MgScBi (P4/nmm)

MgScBi was derived from MgHfBi (P4/nmm; itself a constructed crystal) by replacing Hf by Sc.

We optimised the atoms and lattice with plane-wave r2SCAN in VASP, keeping the symmetry. We then ran the hybrid HSE06 (VASP) on the result. For comparison we relaxed it with PBEsol (VASP) and the machine-learned potential PET-OMat-S.

Computing times, on virtual CPUs of a shared Intel Xeon server
Method | k-points | One run
r2SCAN (VASP) | 9×9×5 | 2.7 min on 1 CPU
PBEsol (VASP) | 9×9×5 | 73 s on 1 CPU
LAK (VASP) | 9×9×5 | 3.5 min on 1 CPU
HSE06 (VASP) | 8×8×4 | 5.5 min on 16 CPUs
PET-OMat-S | n/a | under 1 s on 1 CPU
One run is the wall time to compute the 6-atom cell from scratch, at fixed geometry with those k-points, plus any analysis of its bands, orbitals and charges, which differs between methods. HSE06 (VASP) takes its exact exchange from every second k-point along each axis.

HSE06 tends to make a metal's bands too wide and its moments too large, so a GGA is often nearer to measurement. The density of states is a broadened average over interpolated bands, and can be 20% or more from the value at the Fermi level itself.

{"space_group": "P4/nmm (No. 129, origin choice 1)", "abc_angstrom": [4.59, 4.59, 7.252], "angles": [90, 90, 90], "sites": [["Mg", "2c", 0.5, 0, 0.3126], ["Sc", "2a", 0, 0, 0], ["Bi", "2c", 0, 0.5, 0.281]]}

At 0 K, PBEsol finds no imaginary vibration at the zone centre.

Property | r2SCAN | HSE06 | PBEsol | PET-OMat-S
Formation energy (eV/atom) | −0.465 | n/a | −0.428 | −0.369
Volume per atom (Å³) | 25.47 | n/a | 24.85 | 26.13
Bulk modulus (GPa) | 46 | n/a | 47 | 41
Density of states at E_F (states/eV per atom) | 0.73 | 0.41 | 0.87 | n/a
Shear modulus (GPa) | 25 | n/a | 22 | 23
Debye temperature from elasticity (K) | 230 | n/a | 217 | 221
Highest phonon at Γ (cm⁻¹) | n/a | n/a | 249 | 224

It has no band gap in r2SCAN, and the states at the Fermi level are mainly Sc d. It has none in HSE06 either.